Relaxed structures from a DFT study of the B20 CoSi(001) / one sheet of graphene / B20 CoSi(001) junction

They can include metastable forms and reference structures, such as a clean host or a free molecule. Learned potentials proposed many of the starting structures, and made any amorphous part.

One of the parted halves (30 C, 40 Co and 40 Si atoms), relaxed in r2SCAN+rVV10 with the first 32 atoms held:
110
Lattice="8.7998 0 0 0.1702 8.7965 0 0 0 39" pbc="T T F"
Si 0.068 0.872 6.549
Si 4.468 0.872 6.549
Co 0.981 3.114 6.5
Co 5.381 3.114 6.5
Si 0.153 5.27 6.549
Si 4.553 5.27 6.549
Co 1.066 7.512 6.5
Co 5.466 7.512 6.5
Co 2.22 0.921 7.409
Co 6.62 0.921 7.409
Si 3.131 3.069 7.367
Si 7.531 3.069 7.367
Co 2.305 5.32 7.409
Co 6.705 5.32 7.409
Si 3.216 7.467 7.367
Si 7.616 7.467 7.367
Co 4.397 0.003 8.678
Co 8.797 0.003 8.678
Si 0.91 2.245 8.727
Si 5.31 2.245 8.727
Co 4.482 4.402 8.678
Co 8.882 4.402 8.678
Si 0.995 6.644 8.727
Si 5.395 6.644 8.727
Si 2.247 0.048 9.545
Si 6.647 0.048 9.545
Si 2.332 4.447 9.545
Si 6.732 4.447 9.545
Co 3.158 2.196 9.587
Co 7.558 2.196 9.587
Co 3.243 6.594 9.587
Co 7.643 6.594 9.587
Si 0.067 0.867 10.914
Si 4.468 0.867 10.914
Co 0.979 3.109 10.865
Co 5.38 3.109 10.865
Si 0.153 5.266 10.914
Si 4.553 5.266 10.914
Co 1.064 7.507 10.865
Co 5.465 7.507 10.865
Si 3.129 3.07 11.721
Si 7.529 3.069 11.722
Si 3.215 7.468 11.721
Si 7.614 7.468 11.722
Co 2.22 0.917 11.757
Co 6.62 0.917 11.758
Co 2.305 5.315 11.756
Co 6.706 5.315 11.757
Co 4.382 0.002 13.044
Co 8.78 0.001 13.045
Co 4.469 4.4 13.044
Co 8.867 4.401 13.045
Si 0.909 2.235 13.102
Si 5.309 2.234 13.102
Si 0.995 6.633 13.102
Si 5.396 6.634 13.101
Si 2.235 0.056 13.904
Si 6.636 0.056 13.91
Co 3.164 2.203 13.91
Co 7.564 2.203 13.913
Si 2.323 4.454 13.904
Si 6.722 4.453 13.907
Co 3.251 6.605 13.91
Co 7.648 6.603 13.915
Co 0.945 3.129 15.197
Co 5.344 3.125 15.2
Co 1.03 7.524 15.199
Co 5.432 7.524 15.199
Si 0.053 0.898 15.431
Si 4.456 0.899 15.433
Si 0.144 5.298 15.425
Si 4.546 5.295 15.419
Co 2.246 0.955 15.989
Co 6.652 0.954 16.003
Si 3.112 3.157 15.999
Si 7.514 3.155 16.004
Co 6.738 5.348 15.997
Co 2.343 5.355 15.988
Si 3.202 7.562 15.998
Si 7.6 7.555 16.009
C 5.823 0.188 19.276
C 4.465 0.583 19.291
C 8.184 0.775 19.27
C 6.824 1.169 19.259
C 1.74 1.362 19.275
C 0.382 1.755 19.275
C 4.099 1.948 19.295
C 2.74 2.342 19.295
C 6.455 2.536 19.274
C 5.097 2.929 19.286
C 8.814 3.12 19.281
C 7.455 3.514 19.279
C 2.372 3.707 19.305
C 1.013 4.1 19.294
C 4.73 4.294 19.286
C 3.372 4.687 19.299
C 7.088 4.881 19.272
C 5.728 5.275 19.271
C 0.646 5.466 19.292
C 8.088 5.861 19.286
C 3.004 6.053 19.291
C 1.645 6.447 19.292
C 5.363 6.641 19.286
C 4.004 7.034 19.291
C 7.72 7.227 19.288
C 6.361 7.62 19.291
C 1.278 7.812 19.287
C 8.72 8.207 19.283
C 3.637 8.4 19.293
C 2.278 8.792 19.282

One of the parted halves (30 C, 40 Co and 40 Si atoms), relaxed in r2SCAN+rVV10 with the first 32 atoms held:
110
Lattice="8.7998 0 0 0.1702 8.7965 0 0 0 39" pbc="T T F"
Si 0.068 0.872 6.549
Si 4.468 0.872 6.549
Co 0.981 3.114 6.5
Co 5.381 3.114 6.5
Si 0.153 5.27 6.549
Si 4.553 5.27 6.549
Co 1.066 7.512 6.5
Co 5.466 7.512 6.5
Co 2.22 0.921 7.409
Co 6.62 0.921 7.409
Si 3.131 3.069 7.367
Si 7.531 3.069 7.367
Co 2.305 5.32 7.409
Co 6.705 5.32 7.409
Si 3.216 7.467 7.367
Si 7.616 7.467 7.367
Co 4.397 0.003 8.678
Co 8.797 0.003 8.678
Si 0.91 2.245 8.727
Si 5.31 2.245 8.727
Co 4.482 4.402 8.678
Co 8.882 4.402 8.678
Si 0.995 6.644 8.727
Si 5.395 6.644 8.727
Si 2.247 0.048 9.545
Si 6.647 0.048 9.545
Si 2.332 4.447 9.545
Si 6.732 4.447 9.545
Co 3.158 2.196 9.587
Co 7.558 2.196 9.587
Co 3.243 6.594 9.587
Co 7.643 6.594 9.587
Si 0.073 0.874 10.926
Si 4.472 0.874 10.926
Co 0.99 3.115 10.867
Co 5.389 3.115 10.867
Si 0.158 5.272 10.926
Si 4.557 5.272 10.926
Co 1.075 7.513 10.867
Co 5.474 7.513 10.867
Si 3.134 3.074 11.73
Si 7.534 3.074 11.729
Si 3.22 7.471 11.73
Si 7.62 7.472 11.729
Co 2.224 0.926 11.773
Co 6.624 0.926 11.772
Co 2.309 5.324 11.774
Co 6.709 5.324 11.773
Si 0.926 2.238 13.12
Si 5.325 2.238 13.121
Co 4.47 4.391 13.053
Co 8.871 4.391 13.052
Si 1.01 6.636 13.122
Si 5.41 6.636 13.122
Co 4.555 8.789 13.052
Co 8.957 8.789 13.052
Si 2.251 0.056 13.929
Si 6.652 0.057 13.925
Co 3.183 2.21 13.934
Co 7.584 2.212 13.931
Si 2.337 4.456 13.931
Si 6.736 4.457 13.927
Co 3.269 6.608 13.934
Co 7.669 6.609 13.932
Co 0.96 3.152 15.208
Co 5.358 3.153 15.208
Co 1.043 7.549 15.211
Co 5.442 7.553 15.209
Si 0.043 0.914 15.479
Si 4.439 0.916 15.484
Si 0.126 5.313 15.491
Si 4.525 5.313 15.491
Co 2.242 0.971 16.048
Co 6.644 0.977 16.037
Co 6.728 5.374 16.042
Si 3.114 3.144 16.07
Si 7.516 3.152 16.06
Co 2.33 5.37 16.052
Si 3.198 7.544 16.067
Si 7.596 7.547 16.063
C 7.981 0.36 19.394
C 2.899 0.553 19.365
C 1.539 0.947 19.36
C 5.256 1.138 19.381
C 3.898 1.532 19.376
C 7.614 1.725 19.391
C 6.255 2.119 19.388
C 1.172 2.313 19.371
C 8.614 2.706 19.378
C 3.53 2.898 19.376
C 2.171 3.291 19.374
C 5.887 3.484 19.381
C 4.53 3.878 19.374
C 8.246 4.071 19.374
C 6.886 4.464 19.372
C 1.803 4.657 19.364
C 0.444 5.052 19.37
C 4.162 5.243 19.366
C 2.803 5.638 19.362
C 6.519 5.83 19.367
C 5.161 6.223 19.365
C 8.878 6.417 19.381
C 7.52 6.81 19.383
C 2.435 7.004 19.374
C 1.077 7.397 19.38
C 4.794 7.589 19.369
C 3.435 7.983 19.371
C 7.152 8.176 19.393
C 5.793 8.569 19.381
C 0.71 8.762 19.377

One of the parted halves (40 Co and 40 Si atoms), relaxed in r2SCAN+rVV10 with the first 32 atoms held:
80
Lattice="8.7998 0 0 0.1702 8.7965 0 0 0 39" pbc="T T F"
Co 3.181 1.948 29.016
Co 7.581 1.948 29.016
Co 3.266 6.346 29.016
Co 7.666 6.346 29.016
Si 2.353 4.104 29.065
Si 6.753 4.104 29.065
Si 2.438 8.502 29.065
Si 6.838 8.502 29.065
Si 0.931 1.902 29.882
Si 5.331 1.902 29.882
Co 0.105 4.153 29.924
Co 4.505 4.153 29.924
Si 1.016 6.301 29.882
Si 5.416 6.301 29.882
Co 0.19 8.552 29.924
Co 4.59 8.552 29.924
Si 3.11 1.079 31.243
Si 7.51 1.079 31.243
Co 2.282 3.235 31.194
Co 6.682 3.235 31.194
Si 3.195 5.477 31.243
Si 7.595 5.477 31.243
Co 2.367 7.633 31.194
Co 6.767 7.633 31.194
Co 0.958 1.029 32.102
Co 5.358 1.029 32.102
Si 0.132 3.28 32.06
Si 4.532 3.28 32.06
Co 1.043 5.428 32.102
Co 5.443 5.428 32.102
Si 0.217 7.678 32.06
Si 4.617 7.678 32.06
Si 3.072 0.979 22.578
Si 7.472 0.981 22.578
Co 2.317 3.198 22.627
Co 6.718 3.199 22.627
Si 3.157 5.378 22.577
Si 7.557 5.378 22.577
Co 2.403 7.597 22.628
Co 6.803 7.597 22.627
Si 0.124 3.265 23.199
Si 4.524 3.265 23.198
Si 0.209 7.663 23.198
Si 4.609 7.663 23.199
Co 0.913 1.023 23.403
Co 5.313 1.024 23.403
Co 0.998 5.422 23.402
Co 5.398 5.422 23.402
Co 3.188 1.927 24.689
Co 7.588 1.928 24.689
Si 2.349 4.098 24.704
Si 6.749 4.098 24.704
Co 3.273 6.326 24.689
Co 7.673 6.326 24.689
Si 2.434 8.496 24.705
Si 6.834 8.496 24.704
Si 0.932 1.912 25.508
Si 5.331 1.912 25.508
Si 1.017 6.311 25.507
Si 5.417 6.31 25.508
Co 0.095 4.157 25.561
Co 4.495 4.156 25.56
Co 0.18 8.555 25.561
Co 4.581 8.555 25.561
Co 2.279 3.239 26.844
Co 6.68 3.239 26.845
Co 2.365 7.637 26.845
Co 6.764 7.637 26.844
Si 3.106 1.077 26.888
Si 7.505 1.077 26.888
Si 3.19 5.475 26.888
Si 7.59 5.475 26.888
Co 0.955 1.034 27.739
Co 5.354 1.034 27.739
Si 0.131 3.285 27.697
Si 4.531 3.284 27.697
Co 1.04 5.432 27.739
Co 5.439 5.432 27.739
Si 0.216 7.682 27.697
Si 4.616 7.682 27.697

One of the parted halves (40 Co and 40 Si atoms), relaxed in r2SCAN+rVV10 with the first 32 atoms held:
80
Lattice="8.7998 0 0 0.1702 8.7965 0 0 0 39" pbc="T T F"
Co 3.181 1.948 29.016
Co 7.581 1.948 29.016
Co 3.266 6.346 29.016
Co 7.666 6.346 29.016
Si 2.353 4.104 29.065
Si 6.753 4.104 29.065
Si 2.438 8.502 29.065
Si 6.838 8.502 29.065
Si 0.931 1.902 29.882
Si 5.331 1.902 29.882
Co 0.105 4.153 29.924
Co 4.505 4.153 29.924
Si 1.016 6.301 29.882
Si 5.416 6.301 29.882
Co 0.19 8.552 29.924
Co 4.59 8.552 29.924
Si 3.11 1.079 31.243
Si 7.51 1.079 31.243
Co 2.282 3.235 31.194
Co 6.682 3.235 31.194
Si 3.195 5.477 31.243
Si 7.595 5.477 31.243
Co 2.367 7.633 31.194
Co 6.767 7.633 31.194
Co 0.958 1.029 32.102
Co 5.358 1.029 32.102
Si 0.132 3.28 32.06
Si 4.532 3.28 32.06
Co 1.043 5.428 32.102
Co 5.443 5.428 32.102
Si 0.217 7.678 32.06
Si 4.617 7.678 32.06
Si 3.074 0.993 22.515
Si 7.474 0.993 22.515
Si 3.159 5.391 22.515
Si 7.559 5.391 22.515
Co 2.304 3.184 22.567
Co 6.704 3.184 22.567
Co 2.389 7.583 22.568
Co 6.789 7.582 22.567
Si 0.102 3.251 23.139
Si 4.502 3.251 23.139
Si 0.187 7.65 23.139
Si 4.587 7.65 23.139
Co 0.928 1 23.391
Co 5.328 1 23.391
Co 1.013 5.398 23.391
Co 5.413 5.398 23.391
Co 3.201 1.929 24.669
Co 7.6 1.929 24.669
Si 2.362 4.099 24.68
Si 6.762 4.099 24.68
Co 3.286 6.327 24.669
Co 7.686 6.327 24.669
Si 2.447 8.497 24.679
Si 6.847 8.497 24.679
Si 0.943 1.91 25.488
Si 5.343 1.91 25.488
Si 1.028 6.308 25.488
Si 5.428 6.308 25.488
Co 0.098 4.164 25.55
Co 4.498 4.164 25.55
Co 0.183 8.562 25.55
Co 4.583 8.562 25.55
Co 2.28 3.235 26.826
Co 6.679 3.235 26.826
Co 2.365 7.633 26.826
Co 6.765 7.633 26.827
Si 3.108 1.076 26.879
Si 7.508 1.076 26.879
Si 3.194 5.474 26.879
Si 7.594 5.474 26.879
Co 0.959 1.026 27.734
Co 5.359 1.026 27.734
Si 0.133 3.278 27.685
Si 4.532 3.277 27.685
Co 1.044 5.424 27.734
Co 5.444 5.424 27.734
Si 0.218 7.676 27.685
Si 4.618 7.676 27.685
